Crystal record: Cu3AuSn6 (R-3m)

Cu3AuSn6 was modelled from Pd3AuSn6 (R-3m; itself a constructed crystal) by replacing Pd by Cu.

Method
r2SCAN: meta-GGA DFT (our DFT code), gave the structure
PBEsol: plane-wave DFT (our DFT code), relaxed for itself
PET-OMat-S: machine-learned potential, relaxed for itself
HSEsol: hybrid DFT (our DFT code), relaxed for itself

Computing times, on virtual CPUs of a shared AMD EPYC server
Method | k-points | One run
r2SCAN (our DFT code) | 8×8×8 | 1.7 min on 1 CPU
r2SCAN (VASP) | 8×8×8 | not given
PBEsol (our DFT code) | 8×8×8 | 1.9 min on 1 CPU
OFR2 (VASP) | 8×8×8 | not given
r2SCAN+rVV10 (our DFT code) | 8×8×8 | 52 s on 2 CPUs
HSEsol (our DFT code) | 8×8×8 | 64 s on 16 CPUs
HSE06 (our DFT code) | 8×8×8 | 68 s on 16 CPUs
PET-OMat-S | n/a | under 1 s on 1 CPU
One run is the wall time to compute the 10-atom cell from scratch, at fixed geometry with those k-points, plus any analysis of its bands, orbitals and charges, which differs between methods.

HSEsol tends to make a metal's bands too wide and its moments too large, so a GGA is often nearer to measurement. HSEsol is HSE06's screened hybrid on PBEsol in place of PBE. The density of states is a broadened average over interpolated bands, and can be 20% or more from the value at the Fermi level itself.

Structure
The crystal is trigonal, R-3m (No. 166, hexagonal axes), with a = 4.400 Å, c = 38.450 Å. Its sites are Cu 3a (0, 0, 0), 6c (0, 0, 0.4312); Sn 6c (0, 0, 0.0742), 6c (0, 0, 0.2023), 6c (0, 0, 0.3600); Au 3b (0, 0, 1/2).

Properties
Property | r2SCAN | PBEsol | PET-OMat-S | HSEsol
Formation energy (eV/atom) | 0.026 | −0.064 | −0.050 | n/a
Volume per atom (Å³) | 21.49 | 21.12 | 22.24 | 20.98
Bulk modulus (GPa) | n/a | 81 | 67 | n/a
Density of states at E_F (states/eV per atom) | 0.39 | 0.41 | n/a | 0.35
Shear modulus (GPa) | n/a | 23 | 20 | n/a
Debye temperature from elasticity (K) | n/a | 199 | 184 | n/a
Highest phonon at Γ (cm⁻¹) | n/a | 178 | 173 | n/a

It has no band gap in r2SCAN. It has none in HSEsol or HSE06 either.

Stability
At 0 K, PBEsol finds no imaginary vibration at the zone centre. In r2SCAN it is unstable against its elements.